Relaxed structures: F-43m GaP(110) on I-42d CuGaSe2(110)

2 cells of GaP(110) on 1 of CuGaSe2(110), with [1-12] along [1-11]; the film is strained by +2.9% and +1.6% in the plane and −0.9% along its normal. The learned potential PET-MAD placed the film on the substrate, for up to three pairs of terminations. DFT then relaxed up to 6 Å on each side of the interface, with the rest of the substrate held and the rest of the film rigid, and the same atoms of each slab alone.

The strained slab of F-43m GaP(110) alone (20 Ga and 20 P atoms), relaxed in r2SCAN+rVV10:
40
Lattice="6.7912 0 0 -2.1829 6.4309 0 0 0 30.72" pbc="T T F"
P 3.383 2.425 6.624
P -1.104 5.64 6.626
Ga 3.138 0.166 7.207
Ga 5.443 3.381 7.208
Ga 2.359 3.163 8.638
Ga -2.129 6.379 8.639
P 0.111 2.341 8.704
P 2.414 5.556 8.704
P 3.485 2.355 10.592
Ga -1.045 3.169 10.622
P -1.001 5.57 10.592
Ga 1.259 6.385 10.622
P 0.107 2.343 12.505
Ga 2.36 3.161 12.505
P 2.411 5.558 12.505
Ga -2.127 6.377 12.505
P 3.503 2.343 14.409
Ga -1.036 3.161 14.409
P -0.985 5.558 14.409
Ga 1.268 6.377 14.409
P 0.107 2.343 16.313
Ga 2.36 3.161 16.312
P 2.411 5.558 16.313
Ga -2.127 6.377 16.312
P 3.503 2.343 18.217
Ga -1.036 3.161 18.216
P -0.985 5.558 18.217
Ga 1.268 6.377 18.216
P 0.089 2.356 20.13
Ga 2.35 3.17 20.099
P 2.393 5.571 20.13
Ga -2.137 6.385 20.099
P 3.505 2.341 22.017
P -0.982 5.556 22.017
Ga -1.037 3.163 22.083
Ga 1.267 6.379 22.083
Ga 6.534 0.165 23.513
Ga 2.047 3.381 23.513
P -0.013 2.425 24.096
P 2.291 5.64 24.096
